Relaxed structures from a DFT study of these cases:
- tetrakis(dimethylamido)hafnium adsorbed on a full inhibitor layer of 3-hexyne (bound by hexyne → C6H9* + ½ H2; 2.7 per nm²) on bare Cu(111)
- the reaction Hf(NMe2)4 → C8H23HfN4* + H* (by C-H scission; Hf(NMe2)4 = tetrakis(dimethylamido)hafnium) at a full inhibitor layer of 3-hexyne (bound by hexyne → C6H9* + ½ H2; 2.7 per nm²) on bare Cu(111)
- the reaction Hf(NMe2)4 → Hf(NMe2)3* + NMe2* (Hf(NMe2)4 = tetrakis(dimethylamido)hafnium) at a full inhibitor layer of 3-hexyne (bound by hexyne → C6H9* + ½ H2; 2.7 per nm²) on bare Cu(111)
- tetrakis(dimethylamido)hafnium adsorbed on a full inhibitor layer of 3-hexyne (bound by hexyne → C6H9* + ½ H2; 2.7 per nm²), less one molecule per cell, on bare Cu(111)
- the reaction Hf(NMe2)4 → C8H23HfN4* + H* (by C-H scission; Hf(NMe2)4 = tetrakis(dimethylamido)hafnium) at a full inhibitor layer of 3-hexyne (bound by hexyne → C6H9* + ½ H2; 2.7 per nm²), less one molecule per cell, on bare Cu(111)
- the reaction Hf(NMe2)4 → Hf(NMe2)3* + NMe2* (Hf(NMe2)4 = tetrakis(dimethylamido)hafnium) at a full inhibitor layer of 3-hexyne (bound by hexyne → C6H9* + ½ H2; 2.7 per nm²), less one molecule per cell, on bare Cu(111)

They can include metastable forms and reference structures, such as a clean host or a free molecule. Learned potentials proposed many of the starting structures, and made any amorphous part.

A slab (C32Cu108H60HfN4), relaxed in r2SCAN+rVV10 with the first 54 atoms held:
205
Lattice="13.0813 0 0 -6.5407 11.3288 0 0 0 30" pbc="T T F"
Cu 2.907 0 6
Cu 7.267 0 6
Cu 11.628 0 6
Cu 0.727 1.259 6
Cu 5.087 1.259 6
Cu 9.448 1.259 6
Cu -1.454 2.518 6
Cu 2.907 2.518 6
Cu 7.267 2.518 6
Cu 0.727 3.776 6
Cu 5.087 3.776 6
Cu 9.448 3.776 6
Cu -1.454 5.035 6
Cu 2.907 5.035 6
Cu 7.267 5.035 6
Cu -3.634 6.294 6
Cu 0.727 6.294 6
Cu 5.087 6.294 6
Cu -1.454 7.553 6
Cu 2.907 7.553 6
Cu 7.267 7.553 6
Cu -3.634 8.811 6
Cu 0.727 8.811 6
Cu 5.087 8.811 6
Cu -5.814 10.07 6
Cu -1.453 10.07 6
Cu 2.907 10.07 6
Cu 1.454 0 8.056
Cu 5.814 0 8.056
Cu 10.174 0 8.056
Cu -0.727 1.259 8.056
Cu 3.634 1.259 8.056
Cu 7.994 1.259 8.056
Cu 1.454 2.518 8.056
Cu 5.814 2.518 8.056
Cu 10.174 2.518 8.056
Cu -0.727 3.776 8.056
Cu 3.634 3.776 8.056
Cu 7.994 3.776 8.056
Cu -2.907 5.035 8.056
Cu 1.454 5.035 8.056
Cu 5.814 5.035 8.056
Cu -0.727 6.294 8.056
Cu 3.634 6.294 8.056
Cu 7.994 6.294 8.056
Cu -2.907 7.553 8.056
Cu 1.454 7.553 8.056
Cu 5.814 7.553 8.056
Cu -5.087 8.811 8.056
Cu -0.727 8.811 8.056
Cu 3.634 8.811 8.056
Cu -2.907 10.07 8.056
Cu 1.454 10.07 8.056
Cu 5.814 10.07 8.056
Cu 2.157 1.222 10.132
Cu 6.525 1.242 10.132
Cu 10.892 1.231 10.124
Cu 0.001 2.511 10.097
Cu 4.368 2.495 10.089
Cu 8.738 2.483 10.11
Cu -2.167 3.763 10.113
Cu 2.167 3.751 10.073
Cu 6.541 3.79 10.091
Cu -0.008 5.022 10.129
Cu 4.322 5.037 10.121
Cu 8.693 5.029 10.089
Cu -2.181 6.264 10.085
Cu 2.167 6.279 10.077
Cu 6.514 6.295 10.098
Cu 0.005 7.53 10.095
Cu 4.368 7.54 10.12
Cu 8.708 7.543 10.085
Cu -2.175 8.814 10.072
Cu 2.182 8.817 10.066
Cu 6.531 8.777 10.123
Cu -4.346 10.071 10.09
Cu -0.014 10.087 10.108
Cu -2.168 11.325 10.1
Cu 6.521 11.305 10.084
Cu 8.695 0.013 10.166
Cu 4.384 10.054 10.161
Cu 2.904 2.497 12.083
Cu -1.448 2.568 12.124
Cu 7.273 2.562 12.081
Cu 5.063 3.773 12.087
Cu 9.416 3.814 12.072
Cu -3.598 6.281 12.106
Cu -1.454 7.553 12.068
Cu 2.883 7.565 12.075
Cu -3.619 8.772 12.1
Cu 0.743 8.821 12.072
Cu -5.749 10.039 12.069
Cu 2.896 10.04 12.11
Cu 0.704 1.192 12.168
Cu 5.074 1.353 12.222
Cu 0.75 3.682 12.162
Cu 2.823 5.011 12.172
Cu -1.462 5.056 12.23
Cu 7.23 5.077 12.181
Cu 4.974 6.207 12.215
Cu 0.74 6.399 12.186
Cu 7.38 7.539 12.188
Cu -1.49 9.967 12.168
Cu 5.124 11.214 12.241
Cu -3.592 11.314 12.191
Cu 7.259 0.002 12.276
Cu 9.469 1.246 12.283
Cu 5.098 8.763 12.259
C 5.695 0.038 13.69
C 11.056 1.325 13.74
C -0.68 1.35 13.687
C 0.052 4.941 13.678
C 1.4 5.047 13.656
C 6.571 6.34 13.678
C 5.661 7.359 13.714
C -2.2 11.278 13.667
C -1.171 4.986 14.332
C 9.829 1.327 14.39
C 5.224 8.478 14.406
C 0.338 11.206 14.39
H 9.525 3.46 14.508
H -1.62 4.03 14.577
H 4.159 8.576 14.601
H 7.387 0.78 14.705
H 6.035 3.8 14.707
H -1.247 7.104 14.734
H 0.2 9.076 14.672
H 9.506 0.366 14.785
H 0.869 2.328 14.762
H 3.203 4.861 14.823
H 8.048 5.311 14.835
H 2.419 7.258 14.849
H 7.144 9.363 14.802
C 0.164 1.511 14.946
H 3.226 2.103 14.912
H -3.955 10.963 14.875
H 0.787 0.618 15.05
H 8.14 2.525 15.037
C 9.232 2.548 15.038
C 2.152 5.121 14.976
C 7.037 5.704 14.981
C -2.925 11.306 15.005
H -2.742 6.244 15.09
C -1.654 6.168 15.125
H 1.756 9.758 15.147
C 0.678 9.945 15.134
C 6.146 9.31 15.249
H 5.759 10.325 15.356
C 6.13 4.581 15.47
C 3.642 1.374 15.616
C 2.039 6.523 15.565
H 1.73 4.384 15.673
H 5.128 4.956 15.686
H 7.098 6.487 15.749
H -2.432 10.592 15.677
H 4.668 1.679 15.837
H 0.998 6.776 15.771
H -4.014 8.031 15.974
H 9.561 2.634 16.083
C -0.595 1.773 16.24
H -1.178 2.693 16.179
H -1.359 6.073 16.179
H 0.339 10.009 16.177
H 6.249 8.879 16.257
H 6.53 4.13 16.383
H 11.802 0.958 16.488
H 3.06 1.413 16.541
H 2.608 6.61 16.492
H 4.859 6.987 16.839
H 8.924 5.698 17.032
C -3.825 8.376 17.004
H 0.113 1.885 17.064
H -2.731 8.379 17.146
H -4.163 9.415 17.061
H 4.067 9.285 17.359
C 5.027 6.853 17.919
H -6.086 10.685 17.869
H 5.851 6.139 18.031
C 9.079 6.2 17.999
N 8.587 7.562 17.994
H -2.922 6.159 18.211
H 4.126 6.382 18.341
C 4.273 9.072 18.422
H 1.757 0.374 18.506
N 5.335 8.106 18.578
H 8.568 5.61 18.766
C -5.709 11.17 18.78
H 3.332 8.712 18.863
H 4.533 10.014 18.91
H 0.086 0.598 19.066
Hf 7.214 8.272 19.344
N -5.497 10.205 19.837
H 2.455 0.019 20.917
N 7.33 7.06 20.959
H -3.734 7.658 21.035
H 5.414 6.24 21.098
C -5.042 10.822 21.06
H 0.776 0.233 21.435
H 9.069 5.981 21.519
H 6.719 5.125 21.551
C 6.384 6.173 21.593
C 8.647 6.996 21.561
H -4.901 10.07 21.839
H 8.634 7.307 22.616
H 6.24 6.423 22.654

A slab (C24Cu108H36), relaxed in r2SCAN+rVV10 with the first 54 atoms held:
168
Lattice="13.0813 0 0 -6.5407 11.3288 0 0 0 25" pbc="T T F"
Cu 2.907 0 6
Cu 7.267 0 6
Cu 11.628 0 6
Cu 0.727 1.259 6
Cu 5.087 1.259 6
Cu 9.448 1.259 6
Cu -1.454 2.518 6
Cu 2.907 2.518 6
Cu 7.267 2.518 6
Cu 0.727 3.776 6
Cu 5.087 3.776 6
Cu 9.448 3.776 6
Cu -1.454 5.035 6
Cu 2.907 5.035 6
Cu 7.267 5.035 6
Cu -3.634 6.294 6
Cu 0.727 6.294 6
Cu 5.087 6.294 6
Cu -1.454 7.553 6
Cu 2.907 7.553 6
Cu 7.267 7.553 6
Cu -3.634 8.811 6
Cu 0.727 8.811 6
Cu 5.087 8.811 6
Cu -5.814 10.07 6
Cu -1.453 10.07 6
Cu 2.907 10.07 6
Cu 1.454 0 8.056
Cu 5.814 0 8.056
Cu 10.174 0 8.056
Cu -0.727 1.259 8.056
Cu 3.634 1.259 8.056
Cu 7.994 1.259 8.056
Cu 1.454 2.518 8.056
Cu 5.814 2.518 8.056
Cu 10.174 2.518 8.056
Cu -0.727 3.776 8.056
Cu 3.634 3.776 8.056
Cu 7.994 3.776 8.056
Cu -2.907 5.035 8.056
Cu 1.454 5.035 8.056
Cu 5.814 5.035 8.056
Cu -0.727 6.294 8.056
Cu 3.634 6.294 8.056
Cu 7.994 6.294 8.056
Cu -2.907 7.553 8.056
Cu 1.454 7.553 8.056
Cu 5.814 7.553 8.056
Cu -5.087 8.811 8.056
Cu -0.727 8.811 8.056
Cu 3.634 8.811 8.056
Cu -2.907 10.07 8.056
Cu 1.454 10.07 8.056
Cu 5.814 10.07 8.056
Cu 8.709 0.014 10.121
Cu 2.144 1.235 10.108
Cu 10.903 1.237 10.113
Cu 6.538 1.261 10.087
Cu 0 2.519 10.103
Cu 4.367 2.476 10.094
Cu 8.738 2.493 10.106
Cu -2.164 3.763 10.12
Cu 2.167 3.751 10.075
Cu 6.534 3.802 10.09
Cu -0.005 5.031 10.134
Cu 4.317 5.022 10.124
Cu 8.699 5.035 10.09
Cu -2.169 6.27 10.096
Cu 2.156 6.276 10.081
Cu 6.514 6.298 10.096
Cu 4.363 7.533 10.11
Cu 8.713 7.543 10.084
Cu -2.168 8.834 10.098
Cu 2.153 8.811 10.084
Cu 6.533 8.772 10.132
Cu 4.392 10.044 10.132
Cu -4.362 10.057 10.072
Cu -0.006 10.076 10.138
Cu -2.186 11.318 10.087
Cu 6.524 11.303 10.087
Cu 0.018 7.557 10.157
Cu 2.935 10.05 12.045
Cu 2.918 2.45 12.089
Cu -1.439 2.566 12.145
Cu 7.27 2.583 12.072
Cu 5.051 3.699 12.095
Cu 9.427 3.826 12.078
Cu -3.607 6.293 12.099
Cu 2.867 7.543 12.051
Cu -1.487 7.593 12.085
Cu -3.635 8.804 12.111
Cu -5.771 10.025 12.087
Cu -3.691 11.314 12.117
Cu 7.342 0.122 12.182
Cu 0.678 1.211 12.176
Cu 5.09 1.204 12.173
Cu 9.498 1.281 12.229
Cu 0.763 3.69 12.157
Cu -1.459 5.048 12.241
Cu 2.803 4.999 12.165
Cu 7.23 5.068 12.179
Cu 4.964 6.152 12.197
Cu 0.71 6.41 12.245
Cu 7.374 7.533 12.198
Cu -1.567 10.075 12.224
Cu 5.124 11.196 12.222
Cu 5.079 8.732 12.251
Cu 0.733 8.888 12.265
C -0.743 1.291 13.704
C 1.38 5.011 13.7
C 6.553 6.332 13.663
C 5.596 7.305 13.697
C -0.73 11.277 13.714
C 10.998 1.203 13.753
C 0.035 5.045 13.751
C 0.234 10.33 13.768
C 9.737 1.192 14.337
C -1.205 4.832 14.34
C 5.075 8.378 14.398
C 0.894 9.299 14.404
H 1.982 9.348 14.441
H 3.998 8.414 14.545
H 9.342 0.217 14.621
H 9.498 3.313 14.614
H -1.399 3.798 14.619
H -2.002 6.826 14.585
H 5.447 1.788 14.746
H 0.836 2.162 14.834
H 2.963 4.144 14.828
H 7.816 4.978 14.758
C 5.35 0.715 14.948
H 0.73 0.438 14.987
H 4.271 0.543 15.041
C 0.118 1.345 14.963
H 8.049 2.374 14.971
C 9.139 2.376 15.049
H 5.441 4.178 14.988
C 2.238 4.955 14.957
C 6.996 5.671 14.961
H 2.841 5.871 14.98
H 6.953 9.254 14.966
C -2.016 5.856 15.084
H -3.059 5.54 15.155
H 0.481 7.332 15.175
H -0.847 8.484 15.344
C 5.917 9.219 15.313
C 0.236 8.375 15.383
H 5.535 10.239 15.358
H 7.397 6.458 15.614
C 5.866 4.927 15.663
H 5.065 5.611 15.95
H 9.405 2.365 16.115
H -1.631 5.987 16.105
C 6.06 0.362 16.249
H 7.143 0.459 16.15
C -0.639 1.513 16.276
H -1.175 2.464 16.308
H 0.879 3.877 16.267
C 1.488 4.782 16.272
H 5.909 8.814 16.334
H 11.709 0.719 16.426
H 0.571 8.6 16.403
H 0.825 5.624 16.473
H 6.228 4.421 16.562
H -0.697 10.667 16.555
H 5.732 1.03 17.049
H 0.058 1.494 17.117
H 2.197 4.706 17.099

A slab (C32Cu108H60HfN4), relaxed in r2SCAN+rVV10 with the first 54 atoms held:
205
Lattice="13.0813 0 0 -6.5407 11.3288 0 0 0 30" pbc="T T F"
Cu 2.907 0 6
Cu 7.267 0 6
Cu 11.628 0 6
Cu 0.727 1.259 6
Cu 5.087 1.259 6
Cu 9.448 1.259 6
Cu -1.454 2.518 6
Cu 2.907 2.518 6
Cu 7.267 2.518 6
Cu 0.727 3.776 6
Cu 5.087 3.776 6
Cu 9.448 3.776 6
Cu -1.454 5.035 6
Cu 2.907 5.035 6
Cu 7.267 5.035 6
Cu -3.634 6.294 6
Cu 0.727 6.294 6
Cu 5.087 6.294 6
Cu -1.454 7.553 6
Cu 2.907 7.553 6
Cu 7.267 7.553 6
Cu -3.634 8.811 6
Cu 0.727 8.811 6
Cu 5.087 8.811 6
Cu -5.814 10.07 6
Cu -1.453 10.07 6
Cu 2.907 10.07 6
Cu 1.454 0 8.056
Cu 5.814 0 8.056
Cu 10.174 0 8.056
Cu -0.727 1.259 8.056
Cu 3.634 1.259 8.056
Cu 7.994 1.259 8.056
Cu 1.454 2.518 8.056
Cu 5.814 2.518 8.056
Cu 10.174 2.518 8.056
Cu -0.727 3.776 8.056
Cu 3.634 3.776 8.056
Cu 7.994 3.776 8.056
Cu -2.907 5.035 8.056
Cu 1.454 5.035 8.056
Cu 5.814 5.035 8.056
Cu -0.727 6.294 8.056
Cu 3.634 6.294 8.056
Cu 7.994 6.294 8.056
Cu -2.907 7.553 8.056
Cu 1.454 7.553 8.056
Cu 5.814 7.553 8.056
Cu -5.087 8.811 8.056
Cu -0.727 8.811 8.056
Cu 3.634 8.811 8.056
Cu -2.907 10.07 8.056
Cu 1.454 10.07 8.056
Cu 5.814 10.07 8.056
Cu 2.155 1.223 10.135
Cu 6.538 1.247 10.12
Cu 10.895 1.229 10.12
Cu 0.001 2.509 10.092
Cu 4.367 2.499 10.061
Cu 8.743 2.49 10.103
Cu -2.167 3.763 10.113
Cu 2.168 3.753 10.067
Cu 6.542 3.796 10.093
Cu -0.01 5.021 10.141
Cu 4.324 5.039 10.111
Cu 8.693 5.035 10.091
Cu -2.178 6.263 10.095
Cu 2.159 6.273 10.073
Cu 6.526 6.31 10.117
Cu 0.001 7.523 10.099
Cu 4.363 7.539 10.104
Cu 8.705 7.537 10.083
Cu -2.19 8.817 10.11
Cu 2.171 8.818 10.058
Cu 6.532 8.778 10.135
Cu -4.339 10.077 10.087
Cu -0.015 10.093 10.117
Cu 4.387 10.051 10.147
Cu -2.165 11.315 10.099
Cu 6.534 11.289 10.102
Cu 8.697 0.016 10.162
Cu 2.862 7.558 12.045
Cu 5.079 1.36 12.135
Cu 2.913 2.511 12.071
Cu -1.447 2.557 12.119
Cu 7.281 2.568 12.081
Cu 5.067 3.766 12.075
Cu 9.423 3.817 12.074
Cu -3.584 6.265 12.111
Cu -1.453 7.541 12.09
Cu -3.617 8.773 12.138
Cu 0.729 8.81 12.071
Cu -5.739 10.046 12.118
Cu 2.903 10.033 12.08
Cu 2.994 0.009 12.197
Cu 0.701 1.191 12.177
Cu 0.766 3.669 12.155
Cu 2.829 5.021 12.164
Cu 7.241 5.087 12.187
Cu 4.985 6.204 12.177
Cu 0.736 6.383 12.222
Cu 5.071 8.75 12.247
Cu -1.467 9.96 12.243
Cu 5.122 11.206 12.227
Cu 7.268 0.008 12.291
Cu 9.455 1.247 12.28
Cu -1.445 5.037 12.256
Cu 7.372 7.519 12.269
H -5.011 8.884 13.111
C 4.458 0.225 13.687
C -0.707 1.294 13.696
C 11.026 1.347 13.714
C 0.089 4.859 13.71
C 1.43 5.015 13.677
C 6.428 6.307 13.739
C 5.533 7.314 13.789
C -0.8 11.101 13.76
C 9.794 1.368 14.366
C -1.141 4.806 14.352
H 3.82 8.377 14.407
C 4.907 8.395 14.373
C 0.419 11.144 14.424
H 9.472 3.507 14.491
H -1.546 3.816 14.532
H 0.737 9.013 14.504
H 2.711 1.005 14.637
H 6.571 4.423 14.736
H -3.545 8.798 14.685
H 9.47 0.42 14.785
H 3.294 4.918 14.756
H -1.308 6.878 14.846
H 2.199 9.948 14.798
C 3.687 0.623 14.937
H 7.222 0.759 14.897
H 0.862 2.139 14.858
C 0.104 1.358 14.986
C 9.211 2.588 15.027
C 2.225 5.007 14.976
C 6.764 5.475 14.97
C 1.117 9.929 14.97
H 0.664 0.42 15.066
H 8.12 2.545 15.063
H 4.624 2.561 15.115
H 7.85 5.537 15.12
H -2.779 5.955 15.133
H 6.632 9.482 15.065
C -1.688 5.916 15.195
H 2.19 7.157 15.184
H -1.484 9.148 15.291
C 5.578 9.348 15.318
H 5.098 10.327 15.277
H 1.943 4.12 15.559
H -3.05 11.068 15.555
C 4.412 1.694 15.75
C -3.809 8.463 15.687
C 1.967 6.274 15.787
H 8.276 8.07 15.862
H 5.361 1.324 16.146
H 9.577 2.674 16.062
H 4.939 5.885 16.064
H 0.919 6.336 16.089
H 0.968 9.85 16.058
C 6.017 5.868 16.239
C -0.668 1.613 16.277
H -1.142 2.597 16.269
H -1.414 5.795 16.257
H 11.632 0.869 16.441
C -1.615 9.026 16.368
H 5.511 8.987 16.355
H 3.795 2.026 16.59
H 6.306 6.865 16.582
H 2.591 6.301 16.685
H -0.839 8.354 16.739
N -2.939 8.486 16.671
H -1.481 10.001 16.848
H 6.219 5.157 17.044
H 0.017 1.581 17.13
H 9.674 4.601 17.224
H 8.479 5.876 17.449
C 9.132 5.172 17.987
H 6.93 10.009 18.01
H 8.471 4.483 18.532
H -4.482 10.292 18.501
Hf -3.331 7.861 18.688
H 5.833 7.86 18.68
H -1.507 4.439 18.843
C -5.425 9.816 18.811
N -3.047 5.881 18.88
H -0.586 7.592 19.024
N 7.846 8.39 19.035
H -0.014 9.249 19.253
C 6.628 7.718 19.426
H 6.802 6.646 19.532
C -2.129 4.996 19.558
C -0.657 8.468 19.683
H -5.767 10.333 19.719
N -2.035 8.912 19.811
H 10.417 4.256 20.169
H -1.47 5.562 20.219
H -1.585 10.918 20.293
H 6.25 8.1 20.384
H -0.233 8.174 20.653
C -2.163 10.064 20.675
H -3.207 10.369 20.755
H -1.796 9.847 21.688

A slab (C32Cu108H60HfN4), relaxed in r2SCAN+rVV10 with the first 54 atoms held:
205
Lattice="13.0813 0 0 -6.5407 11.3288 0 0 0 30" pbc="T T F"
Cu 2.907 0 6
Cu 7.267 0 6
Cu 11.628 0 6
Cu 0.727 1.259 6
Cu 5.087 1.259 6
Cu 9.448 1.259 6
Cu -1.454 2.518 6
Cu 2.907 2.518 6
Cu 7.267 2.518 6
Cu 0.727 3.776 6
Cu 5.087 3.776 6
Cu 9.448 3.776 6
Cu -1.454 5.035 6
Cu 2.907 5.035 6
Cu 7.267 5.035 6
Cu -3.634 6.294 6
Cu 0.727 6.294 6
Cu 5.087 6.294 6
Cu -1.454 7.553 6
Cu 2.907 7.553 6
Cu 7.267 7.553 6
Cu -3.634 8.811 6
Cu 0.727 8.811 6
Cu 5.087 8.811 6
Cu -5.814 10.07 6
Cu -1.453 10.07 6
Cu 2.907 10.07 6
Cu 1.454 0 8.056
Cu 5.814 0 8.056
Cu 10.174 0 8.056
Cu -0.727 1.259 8.056
Cu 3.634 1.259 8.056
Cu 7.994 1.259 8.056
Cu 1.454 2.518 8.056
Cu 5.814 2.518 8.056
Cu 10.174 2.518 8.056
Cu -0.727 3.776 8.056
Cu 3.634 3.776 8.056
Cu 7.994 3.776 8.056
Cu -2.907 5.035 8.056
Cu 1.454 5.035 8.056
Cu 5.814 5.035 8.056
Cu -0.727 6.294 8.056
Cu 3.634 6.294 8.056
Cu 7.994 6.294 8.056
Cu -2.907 7.553 8.056
Cu 1.454 7.553 8.056
Cu 5.814 7.553 8.056
Cu -5.087 8.811 8.056
Cu -0.727 8.811 8.056
Cu 3.634 8.811 8.056
Cu -2.907 10.07 8.056
Cu 1.454 10.07 8.056
Cu 5.814 10.07 8.056
Cu 8.713 0.007 10.121
Cu 2.142 1.237 10.101
Cu 10.897 1.232 10.118
Cu 6.538 1.253 10.11
Cu -0.009 2.518 10.103
Cu 4.369 2.488 10.082
Cu 8.738 2.491 10.111
Cu -2.169 3.765 10.126
Cu 2.157 3.756 10.067
Cu 6.542 3.792 10.106
Cu -0.013 5.024 10.136
Cu 4.325 5.021 10.117
Cu 8.698 5.034 10.09
Cu -2.173 6.279 10.095
Cu 2.162 6.27 10.072
Cu 6.532 6.306 10.12
Cu 0.004 7.531 10.099
Cu 4.369 7.525 10.103
Cu 8.716 7.543 10.083
Cu -2.18 8.847 10.133
Cu 2.172 8.808 10.057
Cu 6.533 8.774 10.139
Cu 4.385 10.041 10.143
Cu -4.353 10.06 10.064
Cu -0.017 10.089 10.109
Cu -2.169 11.317 10.11
Cu 6.533 11.285 10.102
Cu 2.864 7.548 12.043
Cu 2.901 0.007 12.078
Cu 2.887 2.496 12.055
Cu 7.271 2.549 12.107
Cu 5.06 3.734 12.098
Cu 9.416 3.809 12.087
Cu -3.584 6.271 12.093
Cu -1.454 7.603 12.085
Cu 0.726 8.841 12.076
Cu -5.749 10.033 12.13
Cu 2.896 10.021 12.073
Cu 7.298 0.007 12.179
Cu 0.674 1.21 12.161
Cu 9.45 1.237 12.243
Cu 5.091 1.295 12.166
Cu -1.464 2.552 12.153
Cu 0.733 3.693 12.178
Cu 2.802 5.003 12.16
Cu -1.462 5.054 12.246
Cu 7.234 5.08 12.196
Cu 4.966 6.168 12.187
Cu 0.722 6.392 12.198
Cu 5.069 8.724 12.249
Cu -3.602 8.808 12.153
Cu 5.12 11.185 12.212
Cu 7.403 7.537 12.265
Cu -1.459 10.071 12.349
H -4.961 8.899 13.157
C 10.982 1.148 13.747
C 12.319 1.286 13.694
C 0.052 5 13.739
C 1.395 5.04 13.701
C 6.516 6.353 13.702
C 5.507 7.271 13.744
C 4.94 0.34 13.851
C -0.661 10.761 14.182
C 9.723 1.073 14.335
C -1.201 4.997 14.344
H 0.63 8.349 14.349
H 3.245 1.522 14.429
C 4.932 8.34 14.399
H 3.845 8.385 14.44
H 9.363 0.071 14.562
H -1.594 4.023 14.63
H -1.458 7.122 14.599
H 7.839 5.013 14.744
C 3.83 0.691 14.837
H 0.85 2.128 14.81
H 9.414 3.166 14.76
C 0.112 1.329 14.944
H 2.895 4.143 14.919
H 2.921 5.881 14.922
H -3.412 11.177 14.908
H 0.697 0.402 14.972
H 7.995 2.156 15.032
H 5.511 4.102 15.01
C 2.241 5.022 14.965
C 6.993 5.668 14.973
C 0.29 10.358 15.041
C 9.084 2.188 15.122
H -2.864 6.16 15.066
C -1.771 6.185 15.068
H 6.74 9.23 15.148
C 0.841 8.983 15.221
H 5.299 10.24 15.32
H 1.926 8.996 15.373
C 5.67 9.215 15.37
H -3.612 8.522 15.501
H 7.379 6.455 15.644
C 5.907 4.87 15.684
H 0.715 11.135 15.68
H 5.078 5.515 15.984
H 5.027 1.939 16.134
H -1.431 6.196 16.119
H 0.399 8.481 16.094
C 4.366 1.072 16.212
H 9.342 2.106 16.187
C -0.63 1.53 16.258
H -1.158 2.485 16.261
H 0.764 4.186 16.32
C 1.457 5.03 16.271
H -2.12 9.042 16.299
H 11.712 0.746 16.436
H 0.871 5.947 16.374
C -3.198 8.931 16.431
H 5.526 8.862 16.401
H 6.305 4.377 16.575
H -3.631 9.922 16.594
H 4.937 0.255 16.657
H 3.546 1.33 16.889
H 10.646 3.967 16.973
H 0.074 1.532 17.095
H 2.139 4.962 17.123
H 7.528 8.269 17.165
H 9.366 5.102 17.399
N -3.502 8.067 17.57
C 10.156 4.469 17.815
C 8.293 7.837 17.799
H 0.084 10.088 17.842
H 1.742 8.145 17.971
H 9.681 3.692 18.432
H -0.341 3.919 18.526
N -1.987 5.254 18.587
H 8.003 7.231 18.651
N -0.225 8.19 18.742
C -0.377 9.635 18.729
H -1.441 9.918 18.707
H 1.235 6.692 18.836
Hf -2.006 7.246 18.845
C 1.158 7.78 18.828
C -0.976 4.452 19.246
H 0.064 10.102 19.622
H 1.634 8.167 19.74
H -1.428 3.705 19.915
H -0.321 5.083 19.859
H 9.157 5.756 20.64
N -2.753 7.5 20.715
H -1.689 9.255 21.172
C -3.711 6.591 21.312
H 8.42 7.097 21.538
C -2.423 8.582 21.619
H -3.311 9.177 21.879
H -3.336 6.17 22.257
H -1.998 8.205 22.561
